Relaxed structures from a DFT study of gaseous InH3(NH3); name: amminetrihydridoindium

They can include metastable forms and fragments. An ion may have rearranged or come apart. Learned potentials proposed many of the starting structures.

The neutral form of InH3(NH3) (6 H, 1 In and 1 N atoms, singlet), relaxed in ωB97X-D3(BJ):
8
pbc="F F F"
In -0.625 -1.046 -0.296
H 0.078 -1.257 -1.865
H -2.214 -0.363 -0.18
H -0.034 -2.007 1.019
N 0.564 0.944 0.267
H 0.294 1.276 1.186
H 0.373 1.679 -0.405
H 1.564 0.774 0.274

The cation of InH3(NH3) (6 H, 1 In and 1 N atoms, charge +1, doublet), relaxed in ωB97X-D3(BJ):
8
pbc="F F F"
In -1.057 1.989 1.769
H 0.264 -0.372 -0.055
H -0.264 0.623 0.833
H -2.106 2.988 0.806
N 0.688 -1.126 -0.687
H 0.897 -1.958 -0.132
H 0.027 -1.369 -1.427
H 1.551 -0.774 -1.107

The anion of InH3(NH3) (6 H, 1 In and 1 N atoms, charge -1, doublet), relaxed in ωB97X-D3(BJ):
8
pbc="F F F"
In -1.313 -1.095 -0.42
H -0.107 -0.59 -1.641
H -2.035 -2.666 -0.842
H -0.542 -1.152 1.193
N 1.284 1.486 0.495
H 0.951 0.75 1.115
H 1.198 1.066 -0.428
H 0.564 2.201 0.527
